Relaxed structures from a DFT study of the aqueous equilibrium [Zn(H2O)6]²⁺ + Br⁻ ⇌ [ZnBr(H2O)5]⁺ + H2O

They can include metastable forms and fragments. Learned potentials proposed many of the starting structures.

A dissolved species (1 Br, 10 H, 5 O and 1 Zn atoms, charge +1, singlet), relaxed in B3LYP-D4 in a continuum of water:
17
pbc="F F F"
Zn -0.277 0.004 -0.276
Br -2.051 -0.461 -1.957
O 0.121 -2.087 0.161
O 1.296 0.29 1.196
O -0.298 2.168 -0.321
O 1.351 0.128 -1.689
O -1.646 0.145 1.395
H 2.207 -0.135 -1.313
H -1.157 2.546 -0.07
H -2.518 -0.241 1.21
H 1.289 1.18 1.584
H 1.041 -2.352 -0.002
H -0.108 2.531 -1.201
H 1.241 -0.419 -2.485
H 1.263 -0.319 1.952
H -1.338 -0.297 2.204
H -0.415 -2.681 -0.389

A dissolved species (1 Br, 8 H, 4 O and 1 Zn atoms, charge +1, singlet), relaxed in B3LYP-D4 in a continuum of water:
14
pbc="F F F"
Zn 0.539 -0.119 -0.157
Br 2.739 -0.808 -0.812
O -0.803 -1.509 0.609
O -0.438 -0.363 -2.069
O -0.041 1.868 -0.305
O 0.842 0.387 1.928
H -1.22 -1.277 1.456
H -1.53 -1.759 0.013
H -1.407 -0.298 -2.043
H -0.25 -1.207 -2.511
H -0.523 2.224 0.46
H -0.569 2.102 -1.087
H 1.185 -0.35 2.46
H 1.478 1.109 2.058

A dissolved species (1 Br, 6 H, 3 O and 1 Zn atoms, charge +1, singlet), relaxed in B3LYP-D4 in a continuum of water:
11
pbc="F F F"
Zn 0.447 -0.506 -0.192
Br 1.974 -2.257 -0.509
O 0.748 0.66 1.454
O -1.536 -0.959 -0.113
O 0.359 0.896 -1.666
H -1.754 -1.896 0.028
H 0.784 0.192 2.306
H -0.283 1.616 -1.535
H -2.055 -0.464 0.544
H 1.2 1.328 -1.895
H 0.116 1.39 1.578

A dissolved species (1 Br, 10 H, 5 O and 1 Zn atoms, charge +1, singlet), relaxed in B3LYP-D4 in a continuum of water:
17
pbc="F F F"
Zn 0.414 0.199 0.129
Br 2.302 1.748 0.598
O -0.971 1.788 -0.435
O 1.393 -1.674 0.567
O -1.334 -1.024 -0.31
O 0.962 -0.1 -1.944
O -0.324 0.147 2.156
H -0.548 2.661 -0.38
H -1.75 1.848 0.143
H 0.912 -2.224 1.208
H 1.515 -2.238 -0.214
H -1.887 -0.693 -1.036
H -1.118 -1.939 -0.552
H 1.608 0.554 -2.257
H 0.219 -0.045 -2.568
H -0.105 0.939 2.674
H -1.289 0.054 2.22

A dissolved species (1 Br, 6 H, 3 O and 1 Zn atoms, charge +1, singlet), relaxed in B3LYP-D4 in a continuum of water:
11
pbc="F F F"
Zn 0.44 -0.497 -0.203
Br 1.971 -2.241 -0.536
O 0.742 0.658 1.451
O -1.541 -0.961 -0.123
O 0.341 0.916 -1.667
H -1.754 -1.888 0.08
H 0.931 0.175 2.273
H -0.271 1.656 -1.508
H -2.076 -0.426 0.489
H 1.186 1.322 -1.925
H 0.031 1.286 1.669

A dissolved species with 12 outer waters (1 Br, 34 H, 17 O and 1 Zn atoms, charge +1, singlet), relaxed in B3LYP-D4 in a continuum of water:
53
pbc="F F F"
Zn 0.967 -0.241 0.134
Br 2.752 1.369 1.198
O -0.362 1.353 -0.307
O 2.212 -1.959 0.354
O -0.628 -1.543 -0.617
O 1.736 -0.16 -1.891
O 0.14 -0.601 2.119
H -0.074 2.245 0.023
H -1.27 1.231 0.076
H 2.252 -2.242 1.298
H 1.836 -2.724 -0.14
H -1.135 -1.222 -1.407
H -0.249 -2.417 -0.873
H 2.624 0.275 -1.948
H 1.119 0.395 -2.437
H 0.16 0.174 2.73
H -0.795 -0.912 2.081
O -1.625 3.03 2.627
H -2.089 3.616 3.244
H -0.946 2.554 3.162
O 0.266 3.784 0.711
H -0.387 3.694 1.442
H 1.124 3.555 1.11
O -0.203 1.33 -3.073
H -0.366 1.554 -2.13
H -0.859 0.616 -3.225
O -2.112 -0.652 -2.714
H -2.83 -0.071 -2.345
H -2.557 -1.32 -3.256
O -2.787 1.201 0.901
H -2.515 1.828 1.61
H -2.775 0.297 1.284
O 4.192 1.005 -1.8
H 4.293 1.799 -2.348
H 4.048 1.342 -0.894
O 0.864 -3.732 -1.265
H 1.24 -3.458 -2.142
H 0.743 -4.692 -1.289
O -3.93 1.025 -1.596
H -3.926 1.884 -2.045
H -3.569 1.203 -0.697
O -2.356 -1.46 1.482
H -1.878 -1.691 0.649
H -2.816 -2.26 1.779
O 0.456 1.603 3.704
H 0.657 1.477 4.645
H 1.302 1.854 3.284
O 2 -2.398 3.056
H 1.619 -3.253 3.307
H 1.228 -1.805 2.897
O 1.945 -2.484 -3.392
H 1.88 -1.628 -2.903
H 1.385 -2.371 -4.174

A dissolved species with 12 outer waters (1 Br, 32 H, 16 O and 1 Zn atoms, charge +1, singlet), relaxed in B3LYP-D4 in a continuum of water:
50
pbc="F F F"
Zn 0.063 -0.901 0.606
Br 2.367 -1.86 0.599
O -1.636 -1.859 1.287
O -0.295 -1.724 -1.309
O -0.594 0.921 0.033
O 0.336 -0.081 2.611
H -1.979 -1.416 2.096
H -2.367 -1.771 0.614
H -1.026 -1.306 -1.823
H 0.494 -1.698 -1.906
H -0.644 1.725 0.622
H -0.59 1.233 -0.905
H 0.851 -0.714 3.174
H 0.869 0.756 2.585
O -2.217 -0.202 3.468
H -1.247 -0.063 3.325
H -2.299 -0.591 4.352
O 2.076 1.168 -2.686
H 2.4 1.296 -1.768
H 2.064 0.19 -2.814
O 1.791 2.196 2.356
H 2.305 2.003 1.535
H 2.44 2.428 3.036
O -0.719 3.088 1.568
H 0.14 2.948 2.019
H -1.42 2.917 2.242
O -2.259 -0.393 -2.698
H -2.442 -0.688 -3.602
H -1.711 0.426 -2.776
O 1.745 -1.979 3.954
H 2.273 -2.229 3.173
H 2.395 -1.659 4.6
O -2.764 2.508 3.343
H -2.688 1.527 3.414
H -3.621 2.665 2.917
O 1.838 -1.574 -2.998
H 1.623 -1.884 -3.913
H 2.585 -2.113 -2.697
O -0.537 1.703 -2.561
H 0.446 1.565 -2.687
H -0.714 2.637 -2.751
O -3.604 -1.45 -0.498
H -4.045 -2.256 -0.806
H -3.205 -1.051 -1.304
O 3.018 1.398 0.008
H 3.957 1.635 -0.041
H 3.011 0.435 0.194
O 1.081 -2.32 -5.51
H 0.656 -3.193 -5.522
H 1.8 -2.392 -6.158
